Relaxed surfaces of Ba2ScRuO6 (Fm-3m)

Miller indices refer to the conventional cell with roughly a = 8.2 Å. A slab's termination, or an adsorbate's site, needn't be the most stable one. Unless it was free, the lattice is the bulk crystal's, which may come from another functional.

A (100) slab (8 Ba, 24 O, 4 Ru and 4 Sc atoms), relaxed in r2SCAN+rVV10 with the first 20 atoms held:
40
Lattice="5.7393 0 0 0 5.7393 0 0 0 30.0516" pbc="T T F"
Ru 0 0 11.953
O 1.386 1.386 11.953
O 4.354 1.386 11.953
Sc 2.87 2.87 11.953
O 1.386 4.354 11.953
O 4.354 4.354 11.953
O 0 0 13.912
Ba 2.87 0 13.979
Ba 0 2.87 13.979
O 2.87 2.87 14.046
Sc 0 0 16.006
O 1.484 1.484 16.006
O 4.255 1.484 16.006
Ru 2.87 2.87 16.006
O 1.484 4.255 16.006
O 4.255 4.255 16.006
Ba 2.87 0 18.032
Ba 0 2.87 18.032
O 2.87 2.87 17.965
O 0 0 18.099
O 1.5 1.5 7.935
O 4.239 1.5 7.935
O 1.5 4.239 7.935
O 4.239 4.239 7.935
Sc 0 0 7.954
Ru 2.87 2.87 8.029
Ba 2.87 0 9.856
Ba 0 2.87 9.856
O 2.87 2.87 9.884
O 0 0 9.96
Ru 0 0 20.089
O 1.384 1.384 20.089
O 4.355 1.384 20.089
Sc 2.87 2.87 20.138
O 1.384 4.355 20.089
O 4.355 4.355 20.089
O 0 0 22.035
Ba 2.87 0 21.981
Ba 0 2.87 21.981
O 2.87 2.87 22.149

A (210) slab (12 Ba, 36 O, 6 Ru and 6 Sc atoms), relaxed in r2SCAN+rVV10:
60
Lattice="8.1166 0 0 4.0583 9.0647 0 0 0 26.6866" pbc="T T F"
O 8.112 4.566 7.383
Ba 10.14 8.343 8.089
O 10.245 5.554 8.694
O 4.276 1.076 8.847
Ru 8.128 5.433 8.86
O 7.989 0.943 8.954
O 6.094 5.319 8.965
Sc 4.114 5.581 9.051
O 8.141 7.206 9.441
Ba 2.024 2.585 9.56
O 4.046 7.367 9.749
Ba 6.097 2.718 9.781
O 8.264 4.457 10.445
Sc 4.005 0.063 10.491
Ru 8.123 0.055 10.615
O 3.975 4.442 10.649
O 1.944 0.095 10.662
O 10.198 8.993 10.675
O 8.09 1.776 11.516
Ba 6.099 6.401 11.548
O 4.058 1.863 11.605
Ba 10.144 6.354 11.558
O 6.017 3.659 12.388
O 4.097 8.165 12.395
O 2.096 3.589 12.464
Ru 4.046 3.598 12.46
Sc 8.125 3.587 12.477
O 8.078 8.057 12.466
Ba 6.071 0.881 13.331
O 4.046 5.375 13.317
Ba 2.044 0.905 13.354
O 8.127 5.476 13.368
O 4.095 2.794 14.22
Sc 4.048 7.263 14.209
Ru 8.127 7.253 14.226
O 10.077 7.262 14.222
O 8.076 2.686 14.29
O 6.156 7.192 14.298
Ba 2.029 4.497 15.128
Ba 6.074 4.45 15.138
O 8.116 8.987 15.08
O 0.025 0.01 15.17
O 6.171 1.691 16.024
O 1.975 1.858 16.011
O 8.198 6.409 16.037
Ru 8.109 1.731 16.071
Sc 4.11 1.723 16.194
O 3.909 6.394 16.241
O 8.127 3.484 16.937
Ba 6.076 8.133 16.905
Ba 10.15 8.266 17.126
O 4.032 3.645 17.245
Sc 8.059 5.269 17.634
O 8.243 0.843 17.731
O 6.079 5.532 17.72
O 3.839 0.71 17.839
Ru 4.045 5.418 17.826
O 10.045 5.297 17.992
Ba 2.033 2.508 18.597
O 4.061 6.284 19.303

A (311) slab (20 Ba, 60 O, 10 Ru and 10 Sc atoms), relaxed in r2SCAN+rVV10 with the first 32 atoms held:
100
Lattice="9.9317 0 0 -3.2985 10.9863 0 0 0 28.034" pbc="T T F"
Ru 8.273 2.5 12.202
Ru 6.624 7.994 12.202
O -0.059 1.535 12.794
Ba 4.961 1.502 12.814
O -0.858 4.188 12.793
O -1.708 7.028 12.794
Ba 3.312 6.995 12.814
O -2.507 9.682 12.793
O 4.108 4.24 12.877
O 2.459 9.733 12.877
Sc 1.649 0.503 13.426
Sc 0 5.997 13.426
O 7.473 2.26 13.975
Ba 6.62 4.998 14.038
O 5.823 7.753 13.975
Ba 4.97 10.491 14.038
O 2.507 2.311 14.059
O 1.708 4.965 14.058
O 0.858 7.805 14.059
O 0.059 10.458 14.058
Ru 3.308 4 14.649
Ru 1.658 9.493 14.649
O 5.757 0.194 15.24
O 4.907 3.034 15.241
O 4.108 5.688 15.24
O 3.257 8.527 15.241
O 0.792 0.246 15.324
Ba -0.005 3.001 15.261
O -0.858 5.739 15.324
Ba -1.654 8.494 15.261
Sc 6.615 2.002 15.873
Sc 4.966 7.496 15.873
O 8.605 2.599 7.605
O 6.956 8.092 7.605
O 4.256 1.288 8.088
Ba 3.448 4.04 8.056
O 2.606 6.781 8.088
Ba 1.799 9.533 8.056
Sc 0.105 3.033 8.653
Sc -1.544 8.526 8.653
Ba 6.691 2.021 9.026
Ba 5.041 7.514 9.026
O 1.761 1.982 9.087
O 5.721 4.724 9.1
O 0.907 4.823 9.092
O 0.112 7.476 9.087
O 4.071 10.218 9.1
O -0.743 10.316 9.092
Ru 3.348 1.015 9.697
Ru 1.699 6.508 9.697
Ba 0.003 0.005 10.34
Ba -1.647 5.498 10.34
O 4.884 0.01 10.4
O 4.075 2.701 10.403
O 9.092 2.744 10.439
O 3.235 5.503 10.4
O 2.426 8.194 10.403
O 7.443 8.237 10.439
Sc 5.01 4.511 10.895
Sc 3.361 10.004 10.895
O 2.45 0.745 11.538
O 0.801 6.238 11.538
O 7.499 0.822 11.638
Ba 1.687 3.509 11.578
O 6.703 3.473 11.636
O 5.849 6.315 11.638
Ba 0.038 9.002 11.578
O 5.054 8.966 11.636
Ba 3.23 0.981 16.397
Ba 1.581 6.474 16.397
O 2.497 3.753 16.471
O 0.848 9.246 16.471
O 8.306 0.995 16.573
O 7.474 3.781 16.57
O 6.657 6.488 16.573
O 5.825 9.274 16.57
Ru 9.916 0.003 17.194
Ru 8.267 5.496 17.194
Ba 4.999 4.512 17.633
Ba 3.35 10.005 17.633
O 0.763 1.739 17.788
O 5.736 1.743 17.835
O -0.06 4.482 17.788
O -0.887 7.232 17.788
O 4.087 7.237 17.835
O -1.709 9.975 17.788
Sc 1.67 3.51 18.21
Sc 0.021 9.003 18.21
O 7.375 5.225 18.816
O 5.726 10.718 18.816
Ba 8.245 2.493 18.884
Ba 6.596 7.986 18.884
O 3.398 2.574 19.023
O 2.603 5.247 18.994
O 1.749 8.068 19.023
O 0.954 10.74 18.994
Ru 4.763 1.447 19.462
Ru 3.113 6.94 19.462
O 6.012 1.791 20.597
O 4.363 7.284 20.597

A (211) slab (16 Ba, 48 O, 8 Ru and 8 Sc atoms), relaxed in r2SCAN+rVV10:
80
Lattice="5.7393 0 0 0 14.052 0 0 0 29.0991" pbc="T T F"
O 2.904 3.273 7.465
O 2.949 10.494 7.553
Ba 2.941 12.673 8.502
Ru 2.957 2.254 8.842
Ba 2.938 5.804 8.814
O 0.067 5.705 8.928
Sc 2.94 9.27 8.912
O 0.092 12.63 8.883
O 4.376 1.267 9.43
O 1.544 1.282 9.514
O 1.457 8.047 9.524
O 4.422 8.048 9.527
O 2.937 3.466 10.314
Ru 0.069 6.942 10.328
Sc 0.083 13.916 10.254
Ba 0.071 10.523 10.379
O 2.939 10.598 10.42
Ba 0.072 3.501 10.505
O 1.486 5.846 11.206
O 4.393 5.85 11.21
O 1.578 12.869 11.298
O 4.303 12.87 11.284
O 0.072 8.14 11.978
Ba 2.937 1.109 12.131
O 0.062 1.202 12.13
Sc 2.939 4.69 12.131
Ba 2.94 8.16 12.087
Ru 2.943 11.731 12.065
O 1.555 10.566 12.825
O 4.332 10.568 12.823
O 1.455 3.441 12.91
O 4.42 3.441 12.909
Ru 0.068 2.297 13.706
Ba 0.069 5.857 13.704
Sc 0.072 9.349 13.655
O 2.945 12.81 13.694
Ba 0.071 12.863 13.714
O 2.939 5.866 13.785
O 1.457 1.184 14.529
O 4.421 1.186 14.534
O 1.552 8.145 14.565
O 4.327 8.147 14.569
O 0.069 3.465 15.314
Ba 2.939 3.473 15.395
Ru 2.938 7.034 15.393
Ba 2.94 10.52 15.384
O 0.075 10.572 15.405
Sc 2.941 14.033 15.444
O 1.55 5.89 16.189
O 4.325 5.889 16.189
O 1.462 12.815 16.276
O 4.424 12.816 16.274
Ba 0.071 1.17 17.012
Sc 0.07 4.641 16.968
O 2.932 8.128 16.968
Ba 0.068 8.222 16.969
Ru 0.073 11.651 17.033
O 2.941 1.19 17.12
O 1.434 10.513 17.814
O 4.447 10.514 17.801
O 1.523 3.481 17.889
O 4.356 3.485 17.893
Ba 2.942 5.83 18.593
O 0.069 12.785 18.678
Ba 2.94 12.86 18.72
Ru 2.939 2.389 18.77
O 0.067 5.864 18.785
Sc 2.951 9.467 18.845
O 1.552 1.282 19.572
O 4.326 1.283 19.574
O 4.411 8.05 19.589
O 1.505 8.063 19.664
Sc 0.07 0.061 20.187
O 2.937 3.626 20.17
O 2.96 10.752 20.216
Ba 0.068 3.527 20.285
Ru 0.085 7.076 20.257
Ba 0.071 10.71 20.596
O 0.079 12.888 21.545
O 0.038 6.058 21.634

A (111) slab (12 Ba, 36 O, 6 Ru and 6 Sc atoms), relaxed in r2SCAN+rVV10:
60
Lattice="5.7393 0 0 0 9.9317 0 0 0 29.852" pbc="T T F"
Sc 2.87 1.64 8.21
O 1.382 0.788 8.957
O 4.358 0.788 8.957
O 2.87 3.343 8.996
Ba 2.87 8.056 9.114
O 0 8.38 9.126
Ba 0 3.521 9.238
O 1.515 5.73 9.192
O 4.224 5.73 9.192
Ru 2.87 4.992 10.219
Ru 0 9.877 10.179
O 0 1.621 11.32
Ba 0 6.611 11.33
O 1.409 9.148 11.306
O 4.33 9.148 11.306
O 1.469 4.104 11.39
O 4.27 4.104 11.39
O 2.87 6.566 11.389
Ba 2.87 1.659 11.526
Sc 0 3.287 12.583
Sc 2.87 8.267 12.594
Ba 2.87 4.951 13.734
Ba 0 9.921 13.744
O 2.87 0.034 13.795
O 1.484 2.42 13.826
O 4.256 2.42 13.826
O 0 5.021 13.786
O 1.382 7.432 13.77
O 4.357 7.432 13.77
Ru 0 6.611 14.894
Ru 2.87 1.636 14.958
O 1.386 5.827 16.026
O 4.353 5.827 16.026
O 1.487 0.815 16.082
O 4.252 0.815 16.082
O 2.87 3.226 16.064
Ba 0 3.295 16.118
O 0 8.211 16.057
Ba 2.87 8.257 16.108
Sc 2.87 4.96 17.269
Sc 0 9.911 17.258
Ba 0 6.587 18.326
Ba 2.87 1.635 18.522
O 0 1.68 18.462
O 1.401 4.143 18.461
O 4.339 4.143 18.461
O 2.87 6.624 18.533
O 1.461 9.03 18.547
O 4.279 9.03 18.547
Ru 0 3.254 19.632
Ru 2.87 8.301 19.673
Ba 2.87 4.726 20.614
Ba 0 0.19 20.738
O 1.355 2.516 20.659
O 4.385 2.516 20.659
O 2.87 9.798 20.725
O 0 4.903 20.856
O 1.488 7.457 20.895
O 4.251 7.457 20.895
Sc 0 6.606 21.642

A (100) slab (8 Ba, 24 O, 4 Ru and 4 Sc atoms), relaxed in r2SCAN+rVV10:
40
Lattice="5.7393 0 0 0 5.7393 0 0 0 32.011" pbc="T T F"
O 0 0 7.962
Ba 0 2.87 8.13
Ru 0 0 9.794
O 1.371 1.457 9.855
O 4.368 1.457 9.855
O 1.371 4.282 9.855
O 4.368 4.282 9.855
Sc 2.87 2.87 10.101
O 0 0 11.86
Ba 2.87 0 11.86
Ba 0 2.87 11.977
O 2.87 2.87 12.038
Sc 0 0 13.912
O 1.489 1.486 13.984
O 4.251 1.486 13.984
Ru 2.87 2.87 14.028
O 1.489 4.253 13.984
O 4.251 4.253 13.984
Ba 2.87 0 15.994
Ba 0 2.87 16.017
O 2.87 2.87 15.952
O 0 0 16.059
Ru 0 0 17.983
O 1.381 1.384 18.027
O 4.358 1.384 18.027
O 1.381 4.356 18.027
O 4.358 4.356 18.027
Sc 2.87 2.87 18.099
O 0 0 19.973
Ba 2.87 0 20.034
Ba 0 2.87 20.151
O 2.87 2.87 20.151
Sc 0 0 21.91
O 1.499 1.412 22.156
O 4.241 1.412 22.156
Ru 2.87 2.87 22.218
O 1.499 4.327 22.156
O 4.241 4.327 22.156
Ba 2.87 0 23.881
O 2.87 2.87 24.049

A (210) slab (20 Ba, 60 O, 10 Ru and 10 Sc atoms), relaxed in r2SCAN+rVV10 with the first 36 atoms held:
100
Lattice="8.1166 0 0 4.0583 9.0647 0 0 0 33.9444" pbc="T T F"
O 4.058 2.737 14.188
O 8.117 2.674 14.313
Sc 4.058 7.238 14.251
O 6.157 7.238 14.251
Ru 8.117 7.238 14.251
O 10.076 7.238 14.251
O 8.117 8.99 15.128
O 8.117 0.045 15.188
Ba 2.029 4.517 15.158
Ba 6.087 4.517 15.158
O 8.117 6.361 16.003
O 1.96 1.797 16.065
Sc 4.058 1.797 16.065
O 6.157 1.797 16.065
Ru 8.117 1.797 16.065
O 4.058 6.298 16.127
O 8.117 3.549 16.942
O 4.058 3.669 17.002
Ba 6.087 8.141 16.972
Ba 10.146 8.141 16.972
O 8.117 0.92 17.817
O 4.058 0.857 17.942
Ru 4.058 5.421 17.879
O 6.018 5.421 17.879
Sc 8.117 5.421 17.879
O 10.215 5.421 17.879
Ba 2.029 2.701 18.787
Ba 6.087 2.701 18.787
O 4.058 7.173 18.757
O 8.117 7.293 18.817
O 4.058 4.544 19.632
Sc 4.058 9.045 19.694
O 6.157 9.045 19.694
Ru 8.117 9.045 19.694
O 10.076 9.045 19.694
O 8.117 4.481 19.756
O 8.116 4.552 7.394
Ba 10.141 8.344 8.091
O 10.244 5.544 8.702
O 4.278 1.061 8.841
Ru 8.129 5.424 8.869
O 7.991 0.94 8.962
O 6.096 5.316 8.966
Sc 4.114 5.579 9.052
O 8.143 7.196 9.443
Ba 2.024 2.57 9.555
Ba 6.096 2.708 9.781
O 4.043 7.362 9.752
Sc 4.007 0.058 10.497
O 8.258 4.446 10.452
Ru 8.121 0.047 10.625
O 3.984 4.431 10.642
O 1.944 0.082 10.67
O 10.197 8.994 10.676
O 8.09 1.772 11.529
O 4.052 1.861 11.583
Ba 6.099 6.405 11.553
Ba 10.147 6.357 11.572
Ru 4.041 3.595 12.443
O 6.018 3.636 12.406
O 4.08 8.165 12.399
O 2.093 3.59 12.454
Sc 8.128 3.592 12.47
O 8.104 8.071 12.484
Ba 2.032 0.881 13.342
Ba 6.073 0.869 13.329
O 4.051 5.366 13.284
O 8.118 5.48 13.347
O 4.057 1.738 20.597
Ba 6.102 6.349 20.615
Ba 10.143 6.337 20.602
O 8.124 1.852 20.661
O 1.965 3.628 21.491
Sc 4.047 3.626 21.474
O 6.157 3.583 21.538
Ru 8.134 3.623 21.502
O 4.037 8.118 21.545
O 8.129 8.211 21.461
Ba 6.076 0.813 22.392
Ba 2.028 0.861 22.372
O 4.085 5.446 22.416
O 8.123 5.357 22.361
O 8.191 2.787 23.302
O 10.231 7.136 23.274
Ru 4.054 7.171 23.319
O 6.037 7.289 23.268
Sc 8.168 7.16 23.447
O 3.917 2.772 23.493
Ba 6.079 4.51 24.163
O 4.074 8.92 24.192
Ba 10.151 4.648 24.389
O 4.032 0.022 24.501
Sc 8.061 1.639 24.892
O 6.079 1.902 24.978
O 4.184 6.278 24.982
Ru 4.046 1.794 25.076
O 7.897 6.157 25.103
O 1.931 1.674 25.242
Ba 6.092 7.939 25.853
O 4.06 2.665 26.55

A (311) slab (32 Ba, 96 O, 16 Ru and 16 Sc atoms), relaxed in r2SCAN+rVV10 with the first 58 atoms held:
160
Lattice="9.9317 0 0 -3.2985 10.9863 0 0 0 35.3749" pbc="T T F"
O 2.507 2.311 14.059
O 1.708 4.965 14.058
O 0.858 7.805 14.059
O 0.059 10.458 14.058
Ru 3.308 4 14.649
Ru 1.658 9.493 14.649
O 5.757 0.194 15.24
O 4.907 3.034 15.241
O 4.108 5.688 15.24
O 3.257 8.527 15.241
O 0.792 0.246 15.324
Ba -0.005 3.001 15.261
O -0.858 5.739 15.324
Ba -1.654 8.494 15.261
Sc 6.615 2.002 15.873
Sc 4.966 7.496 15.873
O 2.507 3.759 16.422
O 0.858 9.252 16.422
Ba 3.303 1.004 16.485
O 8.324 0.971 16.505
O 7.473 3.811 16.506
Ba 1.654 6.497 16.485
O 6.674 6.464 16.505
O 5.823 9.304 16.506
Ru 9.923 0.005 17.096
Ru 8.273 5.499 17.096
O 0.792 1.694 17.687
O -0.059 4.533 17.688
Ba 4.961 4.5 17.708
O -0.858 7.187 17.687
O -1.708 10.026 17.688
Ba 3.312 9.993 17.708
O 5.757 1.745 17.771
O 4.108 7.238 17.771
Sc 1.649 3.502 18.32
Sc 0 8.995 18.32
Ba 8.269 2.503 18.932
O 7.473 5.258 18.869
Ba 6.62 7.996 18.932
O 5.823 10.751 18.869
O 3.358 2.47 18.952
O 2.507 5.31 18.952
O 1.708 7.963 18.952
O 0.858 10.803 18.952
Ru 4.957 1.505 19.543
Ru 3.308 6.998 19.543
O 6.556 0.539 20.135
O 5.757 3.193 20.134
O 4.907 6.032 20.135
O 4.108 8.686 20.134
Ba 1.645 0.506 20.155
O 0.792 3.244 20.218
Ba -0.005 5.999 20.155
O -0.858 8.737 20.218
Sc 6.615 5.001 20.767
Sc 4.966 10.494 20.767
O 4.156 1.264 21.316
O 2.507 6.757 21.316
O 8.603 2.589 7.614
O 6.954 8.082 7.614
O 4.262 1.292 8.083
Ba 3.458 4.047 8.054
O 2.613 6.785 8.083
Ba 1.808 9.54 8.054
Sc 0.104 3.035 8.662
Sc -1.545 8.529 8.662
Ba 6.694 2.024 9.047
Ba 5.045 7.517 9.047
O 1.768 1.987 9.062
O 5.705 4.717 9.115
O 0.904 4.838 9.063
O 0.118 7.48 9.062
O 4.056 10.21 9.115
O -0.745 10.331 9.063
Ru 3.341 1.015 9.675
Ru 1.691 6.509 9.675
Ba 9.902 0 10.332
Ba 8.253 5.493 10.332
O 4.869 0.005 10.387
O 4.063 2.692 10.392
O -0.828 2.754 10.443
O 3.22 5.498 10.387
O -2.477 8.247 10.443
O 2.413 8.185 10.392
Sc 4.999 4.509 10.924
Sc 3.35 10.002 10.924
O 2.434 0.741 11.487
O 0.784 6.234 11.487
O 7.495 0.827 11.621
Ba 1.687 3.511 11.608
O 6.702 3.47 11.62
O 5.846 6.32 11.621
Ba 0.038 9.004 11.608
O 5.052 8.963 11.62
Ru 8.274 2.502 12.217
Ru 6.624 7.995 12.217
O -0.064 1.528 12.798
Ba 4.957 1.5 12.771
O -0.865 4.192 12.801
O -1.714 7.021 12.798
Ba 3.308 6.993 12.771
O -2.515 9.685 12.801
O 4.11 4.242 12.919
O 2.461 9.735 12.919
Sc 1.661 0.508 13.371
Sc 0.012 6.001 13.371
O 7.477 2.262 13.991
Ba 6.614 4.997 14.017
O 5.827 7.755 13.991
Ba 4.965 10.49 14.017
O 9.137 1.313 21.411
Ba 3.34 4.014 21.361
O 8.34 3.971 21.416
O 7.488 6.806 21.411
Ba 1.691 9.507 21.361
O 6.691 9.464 21.416
Ru 0.004 3.008 21.964
Ru -1.645 8.501 21.964
O 1.597 2.046 22.613
Ba 6.596 1.999 22.579
O 0.804 4.699 22.612
O -0.053 7.539 22.613
Ba 4.947 7.492 22.579
O -0.846 10.192 22.612
O 5.806 4.755 22.712
O 4.157 10.248 22.712
Sc 3.324 1.013 23.158
Sc 1.674 6.506 23.158
O -0.824 2.758 23.779
Ba 8.219 5.486 23.76
O -2.473 8.251 23.779
Ba 6.57 10.979 23.76
O 5.015 0.004 23.879
O 4.178 2.793 23.878
O 3.365 5.497 23.879
O 2.528 8.286 23.878
Ru 4.964 4.503 24.543
Ru 3.315 9.997 24.543
Ba 1.696 3.521 24.963
Ba 0.047 9.014 24.963
O 7.381 0.745 25.139
O 6.56 3.483 25.14
O 5.732 6.238 25.139
O 4.91 8.976 25.14
O 2.451 0.755 25.166
O 0.801 6.248 25.166
Sc 8.3 2.515 25.534
Sc 6.65 8.008 25.534
O 4.05 4.228 26.149
O 2.401 9.721 26.149
Ba 4.927 1.497 26.213
Ba 3.278 6.99 26.213
O 0.101 1.58 26.326
O -0.701 4.256 26.316
O -1.548 7.073 26.326
O -2.35 9.749 26.316
Ru 1.467 0.454 26.788
Ru -0.182 5.948 26.788
O 2.698 0.816 27.937
O 1.049 6.309 27.937
